Relaxed structures from a DFT study of a regular In-O bond near the interface of amorphous SiO2 on amorphous InGaZnO4 (model 2)

They can include metastable forms and reference structures, such as a clean host or a free molecule. Learned potentials proposed many of the starting structures, and made any amorphous part.

A reaction's end (Ga20H2In20O150Si35Zn20), relaxed in r2SCAN:
247
Lattice="11 0 0 0 11 0 0 0 26.7144" pbc="T T T"
In 8.399 5.774 0.092
In -0.001 9.025 0.076
Zn 9.027 1.149 0.238
O 6.989 1.438 0.153
O 3.529 9.046 0.159
O 7.252 3.94 0.531
Zn 10.725 3.508 0.618
O 6.713 6.902 0.746
O 6.805 9.48 0.908
Zn 5.904 0.17 1.004
O 9.748 10.538 0.998
Ga 2.548 10.515 1.114
Zn 2.665 7.557 1.245
O 9.733 7.802 1.302
Zn 2.352 2.543 1.727
O 3.958 6.232 1.689
O 4.231 0.043 1.803
O 9.536 2.401 1.79
O 1.442 9.169 1.817
O 1.016 4.067 2.018
O 9.073 5.32 2.096
O 1.625 0.842 2.163
In 8.49 9.222 2.273
Zn 10.702 6.548 2.361
Zn 10.563 0.721 2.451
In 7.889 3.428 2.586
In 5.718 6.654 2.592
O 1.484 6.827 2.942
O 3.534 3.321 2.961
In 2.834 5.237 3.189
O 6.595 1.99 3.356
O 7.464 7.634 3.459
Ga 4.557 10.255 3.472
O 8.931 10.814 3.542
O 6.745 5.059 3.641
Ga 1.621 8.582 3.643
O 3.526 8.748 3.709
In 0.053 3.604 3.797
Ga 8.484 5.976 3.838
O 6.359 10.182 3.758
Zn 4.811 2.387 4.02
Zn 1.911 0.825 4.27
O 0.154 1.633 4.25
Ga 7.353 0.661 4.432
O 9.137 4.063 4.403
O 4.43 6.252 4.415
O 10.06 6.73 4.426
O 3.852 0.621 4.494
O 0.907 10.009 4.618
O 1.533 4.636 5.075
Zn 6.875 8.674 5.116
Zn 10.076 0.091 5.152
Ga 5.72 5.136 5.328
Ga 3.709 7.71 5.455
O 1.782 7.773 5.544
O 8.622 1.342 5.649
O 4.556 3.638 5.593
O 5.021 9.008 5.964
Ga 2.755 3.613 6.129
In 0.236 6.329 6.121
O 6.637 6.727 6.122
O 8.297 9.567 6.098
O 6.165 0.96 6.229
O 2.349 1.795 6.279
In 9.023 3.244 6.413
O 7.03 4.22 6.405
In 4.293 0.069 6.513
Ga 1.077 9.476 6.462
O 10.972 10.966 6.931
O 3.965 6.668 7.029
O 9.539 5.305 7.121
Zn 7.848 0.385 7.287
Zn 6.136 2.683 7.26
Ga 7.722 5.79 7.32
O 2.678 9.879 7.259
Ga 0.876 1.48 7.411
O 10.876 3.017 7.416
O 10.854 8.315 7.438
Zn 5.557 7.742 7.49
Ga 9.035 8.834 7.576
O 2.79 4.109 7.89
O 8.029 2.269 8.127
O 1.052 6.092 8.18
Ga 2.954 5.947 8.356
O 8.185 7.399 8.354
O 4.407 0.614 8.583
Zn 10.989 4.501 8.671
O 8.357 10.122 8.782
Zn 3.324 2.498 8.857
O 5.385 3.061 8.993
O 1.652 1.426 9.085
O 7.172 5.241 9.065
O 5.4 8.731 9.053
Ga 0.644 7.813 9.222
In 3.523 9.71 9.17
O 2.556 7.745 9.543
Ga 8.585 2.698 9.804
O 4.142 5.747 9.807
Ga 8.694 6.172 9.813
Ga 5.631 4.642 9.909
O 0.486 9.573 10.025
Zn 9.819 10.572 10.013
O 9.475 4.382 10.146
O 9.944 1.505 10.167
O 10.31 7.066 10.232
In 7.021 8.948 10.291
In 5.258 1.338 10.421
Ga 0.678 1.991 10.513
O 3.669 2.634 10.838
O 1.027 3.812 10.823
O 7.336 2.153 11.087
Ga 3.679 7.081 11.122
O 3.477 10.592 11.055
O 7.863 7.123 11.177
O 6.083 10.621 11.305
O 8.718 9.738 11.52
Ga 2.726 3.916 11.648
O 5.881 4.74 11.741
In 1.55 10.115 11.732
Zn 10.566 4.674 11.904
O 5.282 7.861 11.862
O 0.895 1.103 12.095
O 2.963 5.686 12.23
In 9.642 7.945 12.246
O 2.687 8.268 12.272
In 7.628 0.402 12.424
Zn 6.904 3.388 12.652
O 10.763 6.3 12.843
In 6.67 6.411 12.764
In 4.382 9.642 12.751
Zn 1.45 7.042 13.159
O 0.283 9.068 13.291
O 2.584 3.414 13.42
O 6.171 1.83 13.462
O 8.061 4.731 13.504
O 10.334 3.476 13.61
O 8.976 0.748 13.842
O 8.153 7.567 13.835
O 2.424 10.493 13.794
In 0.942 2.104 13.885
O 5.587 10.473 14.186
In 3.452 5.077 14.255
O 5.266 6.215 14.406
Si 1.118 9.857 14.476
Si 9.158 4.118 14.561
Si 5.602 0.993 14.738
O 0.153 0.074 14.996
O 2.15 6.498 15.07
Si 9.509 10.997 15.136
O 4.149 1.549 15.211
O 8.942 9.509 15.311
O 8.297 3.053 15.438
Si 8.147 8.117 15.356
O 4.005 8.238 15.592
O 1.637 2.473 15.732
O 9.813 5.087 15.706
Si 5.28 7.241 15.696
O 1.413 8.912 15.747
O 6.577 8.159 15.787
O 6.588 1.162 16.027
Si 2.502 7.765 16.038
Si 3.164 2.416 16.132
O 3.863 3.995 16.156
O 9.17 0.794 16.49
Si 7.97 1.871 16.485
O 8.837 7.274 16.533
O 5.074 6.235 16.951
Si 9.374 5.857 17.069
H 10.776 3.26 17.206
Si 4.632 4.759 17.428
O 2.541 7.509 17.618
O 3.194 1.943 17.664
H 10.343 3.07 17.776
O 5.897 3.904 17.862
O 8.218 5.068 17.884
O 7.931 2.418 18.003
O 10.539 6.172 18.15
O 0.794 0.772 18.428
Si 7.381 3.841 18.511
O 3.623 4.846 18.66
Si 2.071 1.756 18.804
Si 2.574 7.913 19.185
O 1.474 3.17 19.297
O 9.909 9.766 19.269
O 2.981 9.451 19.44
Si 10.889 0.049 19.579
Si 10.855 6.534 19.706
O 1.133 7.514 19.771
O 2.953 1.059 19.974
O 3.658 7.057 20.004
O 7.366 3.879 20.121
Si 3.802 5.466 20.156
O 9.946 1.134 20.352
O 9.698 7.416 20.444
O 0.134 5.127 20.485
Si 2.587 10.591 20.534
Si 9.314 8.984 20.611
Si 1.286 3.992 20.675
O 5.265 5.252 20.729
O 0.989 10.525 20.661
O 7.721 9.052 20.97
O 2.664 4.767 21.056
Si 6.498 4.452 21.369
Si 9.413 0.591 21.797
O 1.008 2.872 21.806
O 9.843 9.979 21.841
O 7.791 0.54 21.897
O 3.225 10.441 21.98
O 5.87 3.251 22.246
Si 7.266 10.013 22.23
O 7.356 5.468 22.251
O 5.678 9.868 22.335
O 10.054 1.52 22.947
Si 4.423 10.6 23.028
Si 0.476 2.266 23.197
O 4.883 1.105 23.373
O 9.629 4.984 23.408
O 8.819 7.401 23.371
Si 8.268 5.874 23.522
Si 5.313 2.632 23.612
O 7.87 9.738 23.719
O 1.396 1.214 24.039
O 3.958 3.362 24.185
O 0.482 3.48 24.248
O 0.945 6.008 24.288
Si 8.884 8.659 24.392
O 3.906 9.923 24.39
Si 10.784 4.896 24.51
O 6.468 2.817 24.748
O 3.219 7.357 24.81
O 10.326 9.154 24.848
O 7.559 5.628 24.923
Si 2.062 6.378 25.4
Si 4.007 8.662 25.385
O 5.589 8.318 25.458
Si 1.216 1.264 25.666
Si 3.471 3.524 25.719
O 8.167 8.176 25.796
O 2.764 4.962 25.916
O 10.236 4.911 26.057
O 10.794 1.826 26.204
O 2.389 2.364 26.26
O 1.546 10.805 26.271
Si 6.377 2.9 26.371
O 1.306 7.146 26.605
Si 6.745 8.249 26.553
O 4.772 3.176 26.667

A reaction's end (Ga20H2In20O150Si35Zn20), relaxed in r2SCAN:
247
Lattice="11 0 0 0 11 0 0 0 26.7144" pbc="T T T"
In 8.401 5.778 0.095
In 10.999 9.027 0.077
Zn 9.027 1.151 0.24
O 6.989 1.442 0.155
O 3.529 9.049 0.16
O 7.252 3.944 0.534
Zn 10.726 3.51 0.62
O 6.714 6.905 0.748
O 6.804 9.483 0.91
Zn 5.904 0.173 1.004
O 9.748 10.54 0.999
Ga 2.548 10.517 1.115
Zn 2.665 7.559 1.246
O 9.733 7.803 1.302
Zn 2.353 2.546 1.729
O 3.958 6.235 1.691
O 4.231 0.046 1.804
O 9.537 2.404 1.792
O 1.442 9.172 1.818
O 1.017 4.069 2.02
O 9.075 5.322 2.099
O 1.625 0.845 2.165
In 8.491 9.225 2.273
Zn 10.702 6.55 2.362
Zn 10.564 0.723 2.453
In 7.889 3.431 2.587
In 5.719 6.657 2.594
O 1.485 6.829 2.944
O 3.534 3.324 2.964
In 2.834 5.239 3.19
O 6.596 1.992 3.358
O 7.465 7.636 3.46
Ga 4.558 10.257 3.473
O 8.931 10.816 3.543
O 6.745 5.062 3.643
Ga 1.621 8.585 3.644
O 3.527 8.751 3.711
In 0.053 3.607 3.798
Ga 8.485 5.978 3.84
O 6.359 10.184 3.76
Zn 4.812 2.39 4.021
Zn 1.911 0.828 4.272
O 0.154 1.635 4.252
Ga 7.354 0.664 4.433
O 9.137 4.066 4.406
O 4.43 6.254 4.417
O 10.061 6.733 4.428
O 3.853 0.623 4.496
O 0.908 10.011 4.619
O 1.533 4.639 5.077
Zn 6.876 8.676 5.118
Zn 10.076 0.093 5.154
Ga 5.721 5.138 5.33
Ga 3.709 7.712 5.456
O 1.782 7.775 5.546
O 4.557 3.64 5.595
O 8.622 1.344 5.65
O 5.021 9.011 5.966
Ga 2.755 3.615 6.131
In 0.237 6.331 6.123
O 6.638 6.73 6.123
O 8.298 9.57 6.1
O 6.166 0.963 6.231
O 2.35 1.798 6.281
In 9.024 3.246 6.414
O 7.031 4.222 6.406
In 4.293 0.071 6.514
Ga 1.077 9.478 6.464
O 10.972 10.969 6.933
O 3.966 6.67 7.03
O 9.54 5.308 7.123
Zn 7.848 0.388 7.289
Zn 6.137 2.686 7.262
Ga 7.723 5.792 7.322
O 2.679 9.882 7.261
Ga 0.877 1.482 7.413
O 10.876 3.019 7.418
O 10.855 8.317 7.44
Zn 5.558 7.744 7.491
Ga 9.036 8.836 7.577
O 2.79 4.112 7.892
O 8.03 2.271 8.128
O 1.053 6.094 8.181
Ga 2.955 5.949 8.358
O 8.186 7.401 8.355
O 4.407 0.617 8.585
Zn 10.988 4.504 8.672
O 8.357 10.124 8.784
Zn 3.324 2.5 8.858
O 5.386 3.063 8.995
O 1.652 1.429 9.087
O 7.173 5.244 9.066
O 5.4 8.733 9.054
Ga 0.644 7.815 9.223
In 3.523 9.712 9.171
O 2.556 7.747 9.545
Ga 8.586 2.7 9.806
O 4.142 5.749 9.809
Ga 8.695 6.174 9.815
Ga 5.632 4.644 9.911
O 0.486 9.575 10.027
Zn 9.819 10.574 10.014
O 9.476 4.384 10.147
O 9.944 1.507 10.17
O 10.311 7.068 10.233
In 7.022 8.95 10.292
In 5.259 1.34 10.423
Ga 0.678 1.994 10.515
O 3.67 2.636 10.839
O 1.028 3.814 10.826
O 7.336 2.155 11.089
Ga 3.679 7.083 11.124
O 3.477 10.594 11.057
O 7.864 7.126 11.178
O 6.084 10.623 11.306
O 8.719 9.74 11.521
Ga 2.727 3.917 11.65
O 5.881 4.742 11.742
In 1.551 10.118 11.734
Zn 10.567 4.676 11.906
O 5.283 7.863 11.864
O 0.896 1.105 12.097
O 2.964 5.688 12.232
In 9.643 7.947 12.248
O 2.688 8.269 12.274
In 7.628 0.405 12.426
Zn 6.905 3.39 12.654
O 10.764 6.302 12.845
In 6.671 6.413 12.766
In 4.382 9.644 12.752
Zn 1.451 7.043 13.161
O 0.283 9.071 13.291
O 2.586 3.416 13.422
O 6.171 1.833 13.463
O 8.062 4.733 13.506
O 10.335 3.478 13.612
O 8.976 0.749 13.844
O 8.155 7.568 13.838
O 2.424 10.495 13.796
In 0.943 2.107 13.887
O 5.587 10.475 14.187
In 3.453 5.079 14.256
O 5.267 6.217 14.407
Si 1.118 9.859 14.477
Si 9.158 4.12 14.563
Si 5.602 0.995 14.739
O 0.153 0.077 14.998
O 2.151 6.499 15.072
Si 9.509 10.998 15.138
O 4.149 1.55 15.212
O 8.946 9.509 15.314
O 8.298 3.055 15.441
Si 8.147 8.119 15.358
O 4.005 8.24 15.592
O 1.638 2.478 15.734
O 9.813 5.09 15.707
Si 5.281 7.245 15.697
O 1.412 8.913 15.747
O 6.577 8.164 15.786
O 6.587 1.165 16.028
Si 2.502 7.767 16.039
Si 3.165 2.419 16.134
O 3.866 3.997 16.157
O 9.169 0.795 16.493
Si 7.97 1.873 16.487
O 8.832 7.274 16.538
O 5.075 6.238 16.952
Si 9.375 5.859 17.072
H 10.771 3.266 17.216
Si 4.634 4.762 17.429
O 2.543 7.512 17.62
O 3.195 1.946 17.666
H 10.336 3.071 17.783
O 5.899 3.909 17.865
O 8.223 5.068 17.891
O 7.931 2.419 18.006
O 10.542 6.177 18.15
O 0.795 0.774 18.428
Si 7.383 3.842 18.515
O 3.624 4.848 18.66
Si 2.071 1.758 18.805
Si 2.576 7.915 19.186
O 1.473 3.172 19.297
O 9.908 9.77 19.269
O 2.985 9.454 19.443
Si 10.89 0.051 19.579
Si 10.857 6.538 19.707
O 1.134 7.518 19.773
O 2.952 1.061 19.975
O 3.66 7.058 20.005
O 7.367 3.879 20.125
Si 3.803 5.468 20.157
O 9.948 1.137 20.354
O 9.699 7.419 20.444
O 0.135 5.131 20.486
Si 2.587 10.593 20.535
Si 9.314 8.987 20.612
Si 1.285 3.994 20.676
O 5.266 5.253 20.729
O 0.99 10.525 20.66
O 7.721 9.054 20.97
O 2.664 4.769 21.056
Si 6.498 4.453 21.372
Si 9.414 0.594 21.797
O 1.008 2.875 21.808
O 9.843 9.982 21.842
O 7.792 0.543 21.896
O 3.224 10.447 21.982
O 5.869 3.252 22.248
Si 7.266 10.017 22.23
O 7.354 5.47 22.255
O 5.677 9.873 22.335
O 10.054 1.522 22.948
Si 4.423 10.603 23.03
Si 0.476 2.268 23.199
O 4.882 1.107 23.378
O 9.629 4.987 23.41
O 8.818 7.404 23.372
Si 8.267 5.877 23.525
Si 5.313 2.635 23.615
O 7.87 9.742 23.719
O 1.396 1.217 24.041
O 3.958 3.366 24.188
O 0.482 3.482 24.25
O 0.945 6.011 24.29
Si 8.884 8.663 24.392
O 3.906 9.924 24.391
Si 10.784 4.898 24.512
O 6.468 2.82 24.751
O 3.219 7.358 24.813
O 10.325 9.157 24.848
O 7.559 5.632 24.926
Si 2.062 6.38 25.403
Si 4.007 8.663 25.387
O 5.589 8.321 25.46
Si 1.216 1.267 25.668
Si 3.471 3.527 25.722
O 8.167 8.182 25.797
O 2.763 4.964 25.919
O 10.237 4.913 26.06
O 10.795 1.829 26.206
O 2.389 2.366 26.262
O 1.545 10.807 26.272
Si 6.378 2.904 26.373
O 1.306 7.149 26.607
Si 6.745 8.252 26.555
O 4.772 3.179 26.67

A reaction's end (Ga20H2In20O150Si35Zn20), relaxed in r2SCAN:
247
Lattice="11 0 0 0 11 0 0 0 26.7144" pbc="T T T"
In 8.42 5.763 0.09
In 0.013 9.023 0.068
Zn 9.037 1.139 0.236
O 6.996 1.424 0.154
O 3.548 9.047 0.17
O 7.269 3.928 0.516
Zn 10.736 3.498 0.622
O 6.747 6.901 0.742
O 6.819 9.476 0.91
Zn 5.915 0.164 1.026
O 9.764 10.53 0.992
Ga 2.558 10.517 1.121
Zn 2.675 7.56 1.252
O 9.746 7.791 1.284
Zn 2.364 2.544 1.734
O 3.972 6.234 1.681
O 4.236 0.048 1.815
O 9.539 2.392 1.781
O 1.447 9.172 1.816
O 1.023 4.065 2.023
O 9.085 5.311 2.09
O 1.63 0.846 2.164
In 8.511 9.213 2.269
Zn 10.717 6.54 2.351
Zn 10.571 0.721 2.453
In 7.894 3.423 2.58
In 5.732 6.657 2.583
O 3.558 3.329 2.948
O 1.498 6.829 2.938
In 2.849 5.239 3.189
O 6.597 1.988 3.354
O 7.475 7.635 3.453
Ga 4.556 10.262 3.49
O 8.94 10.816 3.53
O 6.75 5.06 3.634
Ga 1.622 8.586 3.645
O 3.526 8.755 3.708
In 0.066 3.61 3.809
Ga 8.492 5.973 3.829
O 6.36 10.184 3.759
Zn 4.815 2.39 4.03
Zn 1.911 0.829 4.279
O 0.156 1.635 4.253
Ga 7.362 0.656 4.418
O 9.139 4.059 4.391
O 4.434 6.262 4.406
O 10.072 6.73 4.403
O 3.85 0.629 4.509
O 0.904 10.015 4.62
O 1.544 4.639 5.078
Zn 6.872 8.671 5.116
Zn 10.075 0.093 5.159
Ga 5.716 5.144 5.322
Ga 3.714 7.718 5.453
O 1.784 7.784 5.539
O 8.612 1.339 5.644
O 4.55 3.648 5.594
O 5.018 9.021 5.964
In 0.24 6.343 6.107
O 6.628 6.736 6.112
O 8.307 9.573 6.07
Ga 2.757 3.618 6.151
O 6.152 0.973 6.253
O 2.356 1.799 6.302
In 9.01 3.246 6.398
O 7.02 4.222 6.399
In 4.282 0.086 6.541
Ga 1.08 9.489 6.467
O 10.976 10.98 6.942
O 3.966 6.672 7.021
O 9.531 5.316 7.078
Zn 7.831 0.4 7.286
Zn 6.12 2.699 7.279
Ga 7.715 5.795 7.305
O 2.676 9.884 7.274
Ga 0.881 1.492 7.431
O 10.867 3.019 7.391
O 10.857 8.334 7.439
Zn 5.549 7.753 7.498
Ga 9.035 8.847 7.554
O 2.784 4.122 7.909
O 8.025 2.287 8.123
O 1.044 6.107 8.158
O 8.183 7.412 8.322
Ga 2.947 5.97 8.357
O 4.37 0.624 8.618
Zn 10.968 4.525 8.61
O 8.369 10.139 8.76
Zn 3.3 2.533 8.927
O 5.356 3.061 9.011
O 7.145 5.269 9.049
O 5.407 8.771 9.047
O 1.62 1.465 9.126
Ga 0.649 7.836 9.222
In 3.507 9.711 9.198
O 2.55 7.742 9.525
Ga 8.575 2.743 9.795
O 4.153 5.782 9.791
Ga 8.67 6.219 9.788
Ga 5.616 4.651 9.909
Zn 9.865 10.578 9.947
O 0.539 9.607 10.037
O 9.473 4.431 10.052
O 9.899 1.516 10.223
O 10.302 7.097 10.217
In 7.019 8.991 10.301
In 5.244 1.328 10.45
Ga 0.633 2.008 10.561
O 1.006 3.824 10.839
O 3.684 2.657 10.923
O 7.33 2.226 11.087
Ga 3.678 7.053 11.134
O 3.504 10.601 11.092
O 7.86 7.158 11.171
O 6.152 10.665 11.335
O 8.771 9.771 11.473
O 5.877 4.768 11.726
Ga 2.643 3.847 11.757
Zn 10.533 4.804 11.785
In 1.563 10.175 11.783
O 5.277 7.875 11.858
O 0.909 1.172 12.169
O 2.976 5.637 12.25
In 9.651 7.996 12.24
O 2.686 8.245 12.246
In 7.795 0.486 12.346
Zn 6.827 3.412 12.684
O 10.768 6.361 12.83
In 6.646 6.454 12.768
In 4.391 9.628 12.784
Zn 1.467 7.045 13.156
O 9.932 3.652 13.275
O 0.302 9.092 13.296
O 6.349 1.745 13.494
O 2.368 3.439 13.554
O 7.728 4.837 13.736
O 9.139 0.707 13.83
O 8.154 7.644 13.814
O 2.492 10.394 13.832
In 0.536 2.267 13.908
O 5.635 10.383 14.225
In 3.433 5.05 14.271
O 5.205 6.221 14.396
Si 8.994 4.167 14.52
Si 1.164 9.804 14.512
Si 5.795 0.885 14.758
O 2.152 6.451 15.103
O 0.209 10.945 15.14
Si 9.578 10.98 15.181
O 4.41 1.565 15.264
H 10.711 2.579 15.386
O 8.243 3.025 15.414
Si 8.145 8.137 15.352
O 8.858 9.565 15.381
O 4.01 8.217 15.64
O 1.932 1.944 15.725
O 9.772 5.049 15.674
Si 5.274 7.208 15.704
O 6.586 8.093 15.815
O 1.421 8.833 15.773
O 6.755 1.002 16.067
Si 2.517 7.71 16.067
Si 3.418 2.296 16.236
O 3.838 3.937 16.209
H 1.286 1.569 16.34
O 9.3 0.829 16.528
Si 8.063 1.856 16.501
O 8.895 7.289 16.495
Si 9.375 5.856 17.029
O 5.078 6.186 16.951
Si 4.647 4.729 17.458
O 2.57 7.452 17.648
O 3.345 1.927 17.791
O 5.911 3.853 17.86
O 8.2 5.104 17.862
O 8.016 2.449 18.003
O 10.554 6.129 18.117
O 0.903 0.801 18.428
Si 7.409 3.851 18.498
O 3.657 4.833 18.701
Si 2.18 1.759 18.905
Si 2.587 7.898 19.197
O 9.956 9.785 19.222
O 1.531 3.174 19.308
O 2.996 9.443 19.439
Si 10.937 0.062 19.548
Si 10.86 6.526 19.668
O 1.133 7.513 19.762
O 3.663 7.06 20.044
O 3.01 1.043 20.086
O 7.382 3.897 20.109
Si 3.823 5.472 20.192
O 9.995 1.147 20.318
O 9.696 7.423 20.38
O 0.149 5.128 20.465
Si 9.335 8.997 20.558
O 1.014 10.527 20.645
Si 2.613 10.549 20.571
Si 1.303 4.006 20.687
O 5.287 5.267 20.759
O 7.742 9.071 20.921
O 2.677 4.776 21.085
Si 6.527 4.457 21.371
O 7.821 0.551 21.849
Si 9.443 0.597 21.758
O 1.021 2.873 21.8
O 9.866 9.983 21.792
O 3.227 10.343 22.018
O 5.901 3.251 22.242
O 7.392 5.47 22.247
Si 7.296 10.025 22.193
O 5.707 9.88 22.313
O 10.075 1.515 22.92
Si 4.449 10.585 23.031
Si 0.492 2.262 23.194
O 4.87 1.111 23.322
O 9.659 4.99 23.404
O 8.844 7.409 23.359
Si 8.299 5.882 23.519
Si 5.324 2.627 23.6
O 7.907 9.751 23.678
O 1.409 1.209 24.033
O 3.975 3.363 24.178
O 0.5 3.477 24.241
O 0.97 6.006 24.285
Si 8.907 8.672 24.375
O 3.968 9.94 24.419
Si 10.809 4.894 24.511
O 6.477 2.787 24.741
O 3.229 7.374 24.805
O 10.348 9.164 24.834
O 7.587 5.635 24.918
Si 2.083 6.384 25.398
Si 4.031 8.663 25.398
O 5.605 8.295 25.466
Si 1.232 1.264 25.664
Si 3.488 3.525 25.713
O 8.182 8.203 25.777
O 2.791 4.969 25.908
O 10.26 4.904 26.056
O 10.807 1.821 26.196
O 2.4 2.37 26.252
O 1.568 10.806 26.268
Si 6.39 2.884 26.365
O 1.323 7.148 26.602
Si 6.77 8.248 26.552
O 4.787 3.171 26.659

A reaction's end (Ga20H2In20O150Si35Zn20), relaxed in HSE06:
247
Lattice="11 0 0 0 11 0 0 0 26.7144" pbc="T T T"
In 8.343 5.679 0.049
O 6.951 1.393 0.123
In 0.003 9.035 0.084
O 3.54 9.063 0.13
Zn 9.011 1.138 0.207
O 7.228 3.885 0.523
Zn 10.704 3.504 0.621
O 6.728 6.863 0.735
Zn 5.878 0.091 0.94
O 6.823 9.432 0.91
O 9.751 10.548 0.985
Ga 2.549 10.534 1.108
Zn 2.687 7.576 1.23
O 9.787 7.856 1.355
O 9.492 2.388 1.746
Zn 2.332 2.581 1.732
O 3.985 6.266 1.712
O 4.234 0.026 1.804
O 1.47 9.18 1.81
O 0.974 4.078 2.031
O 9.05 5.325 2.056
O 1.636 0.864 2.155
Zn 10.727 6.529 2.333
In 8.516 9.232 2.272
Zn 10.558 0.752 2.429
In 7.898 3.425 2.592
In 5.747 6.66 2.595
O 1.508 6.839 2.939
O 3.511 3.356 2.974
In 2.867 5.277 3.206
O 6.599 2.025 3.39
O 7.473 7.643 3.453
Ga 4.555 10.276 3.486
O 8.925 10.82 3.535
O 6.76 5.075 3.643
Ga 1.635 8.595 3.636
O 3.53 8.772 3.732
In 0.087 3.631 3.841
Ga 8.498 5.983 3.801
O 6.351 10.198 3.776
Zn 4.8 2.412 4.023
O 0.152 1.652 4.223
Zn 1.907 0.831 4.266
Ga 7.356 0.67 4.42
O 9.15 4.054 4.375
O 4.447 6.277 4.422
O 10.081 6.694 4.403
O 3.853 0.636 4.512
O 0.915 10.015 4.613
Zn 10.082 0.113 5.141
O 1.545 4.664 5.086
Zn 6.879 8.687 5.119
Ga 5.736 5.154 5.327
Ga 3.712 7.73 5.462
O 1.782 7.792 5.544
O 8.612 1.345 5.644
O 4.56 3.675 5.588
O 5.025 9.021 5.978
Ga 2.768 3.642 6.14
In 0.245 6.36 6.11
O 6.631 6.729 6.138
O 8.302 9.571 6.107
O 6.159 0.971 6.258
O 2.34 1.837 6.274
In 9.006 3.247 6.386
O 7.042 4.228 6.404
In 4.305 0.072 6.527
Ga 1.09 9.499 6.462
O 10.994 10.992 6.913
O 3.943 6.7 7.04
O 9.541 5.317 7.085
Zn 7.848 0.388 7.284
Zn 6.151 2.697 7.276
Ga 7.73 5.797 7.32
O 2.689 9.896 7.269
Ga 0.876 1.513 7.404
O 10.852 3.03 7.378
O 10.863 8.343 7.441
Zn 5.546 7.748 7.499
Ga 9.041 8.841 7.58
O 2.803 4.138 7.896
O 8.04 2.28 8.128
O 1.038 6.109 8.167
O 8.205 7.397 8.34
Ga 2.941 5.973 8.367
O 4.395 0.624 8.598
Zn 10.915 4.541 8.6
O 8.36 10.12 8.787
Zn 3.311 2.526 8.88
O 5.389 3.08 9.005
O 1.628 1.48 9.084
O 7.163 5.27 9.062
O 5.408 8.746 9.063
Ga 0.633 7.829 9.228
In 3.533 9.71 9.177
O 2.54 7.751 9.548
Ga 8.59 2.706 9.807
O 4.138 5.77 9.814
Ga 8.678 6.198 9.82
Ga 5.627 4.667 9.912
O 0.474 9.581 10.046
Zn 9.808 10.581 10.03
O 9.472 4.4 10.126
O 9.94 1.516 10.188
O 10.29 7.091 10.232
In 7.017 8.982 10.294
In 5.272 1.362 10.404
Ga 0.671 1.995 10.537
O 3.691 2.646 10.855
O 1.029 3.791 10.901
O 7.34 2.164 11.092
Ga 3.661 7.076 11.143
O 3.455 10.559 11.06
O 7.84 7.152 11.177
O 6.078 10.651 11.288
O 8.696 9.747 11.529
Ga 2.729 3.897 11.688
O 5.902 4.762 11.738
In 1.538 10.107 11.745
Zn 10.561 4.679 11.912
O 5.255 7.866 11.887
O 0.902 1.098 12.114
In 9.62 7.957 12.25
O 2.972 5.67 12.251
O 2.663 8.255 12.279
In 7.608 0.414 12.427
Zn 6.895 3.397 12.661
O 10.738 6.317 12.829
In 6.653 6.429 12.767
In 4.354 9.637 12.752
Zn 1.426 7.043 13.179
O 0.27 9.064 13.297
O 6.173 1.831 13.472
O 2.599 3.413 13.46
O 8.053 4.723 13.534
O 10.325 3.464 13.623
O 8.133 7.57 13.839
O 2.41 10.474 13.798
O 8.94 0.693 13.861
In 0.942 2.115 13.891
O 5.558 10.477 14.167
In 3.448 5.086 14.274
O 5.261 6.213 14.417
Si 1.103 9.85 14.481
Si 9.149 4.097 14.576
Si 5.593 0.987 14.736
O 0.136 0.06 15
O 2.147 6.5 15.075
O 4.15 1.551 15.216
Si 9.497 10.963 15.151
O 8.96 9.469 15.345
O 8.299 3.022 15.446
Si 8.137 8.096 15.367
O 4.002 8.229 15.605
O 1.636 2.446 15.737
O 9.813 5.053 15.724
Si 5.275 7.234 15.707
O 1.409 8.906 15.748
O 6.569 8.154 15.797
O 6.579 1.137 16.024
Si 2.498 7.764 16.042
Si 3.162 2.41 16.135
O 3.85 3.992 16.165
O 9.152 0.761 16.502
Si 7.959 1.841 16.486
O 8.807 7.228 16.532
O 5.069 6.224 16.955
Si 9.369 5.829 17.079
H 10.786 3.255 17.244
Si 4.632 4.748 17.43
O 2.536 7.498 17.617
O 3.198 1.937 17.665
H 10.341 3.041 17.797
O 5.901 3.895 17.842
O 8.23 5.035 17.905
O 7.915 2.39 18.002
O 10.533 6.168 18.151
O 0.81 0.764 18.434
Si 7.374 3.814 18.507
O 3.639 4.836 18.67
Si 2.084 1.745 18.808
Si 2.577 7.902 19.18
O 1.491 3.157 19.306
O 9.925 9.761 19.263
O 2.986 9.439 19.426
Si 10.905 0.039 19.58
Si 10.861 6.527 19.702
O 1.139 7.502 19.766
O 2.969 1.041 19.969
O 3.662 7.052 20
O 7.342 3.849 20.114
Si 3.808 5.465 20.161
O 9.961 1.123 20.348
O 9.713 7.415 20.44
O 0.144 5.121 20.475
Si 2.6 10.574 20.523
Si 9.33 8.981 20.601
Si 1.294 3.99 20.674
O 5.266 5.257 20.742
O 1.005 10.514 20.657
O 7.74 9.049 20.957
O 2.667 4.769 21.056
Si 6.496 4.444 21.361
Si 9.429 0.583 21.789
O 1.013 2.879 21.809
O 9.856 9.974 21.831
O 7.811 0.53 21.895
O 3.246 10.411 21.962
O 5.87 3.252 22.246
O 7.377 5.458 22.219
Si 7.293 10.003 22.222
O 5.705 9.866 22.318
O 10.064 1.516 22.935
Si 4.444 10.586 23.004
Si 0.478 2.269 23.193
O 4.877 1.098 23.341
O 9.634 4.982 23.402
O 8.823 7.387 23.366
Si 8.27 5.863 23.498
Si 5.304 2.62 23.598
O 7.89 9.72 23.711
O 1.395 1.222 24.036
O 3.951 3.347 24.171
O 0.475 3.48 24.243
O 0.946 6.003 24.293
Si 8.894 8.638 24.391
O 3.947 9.907 24.368
Si 10.782 4.895 24.507
O 6.451 2.789 24.74
O 3.224 7.358 24.792
O 7.536 5.604 24.881
O 10.328 9.13 24.86
Si 2.071 6.381 25.39
Si 4.022 8.653 25.369
O 5.597 8.291 25.468
Si 1.212 1.278 25.661
Si 3.466 3.523 25.7
O 8.178 8.143 25.788
O 2.787 4.971 25.896
O 10.217 4.907 26.045
O 10.79 1.83 26.19
O 2.372 2.386 26.251
O 1.552 10.826 26.267
Si 6.35 2.854 26.359
Si 6.763 8.209 26.549
O 1.328 7.147 26.597
O 4.755 3.157 26.651
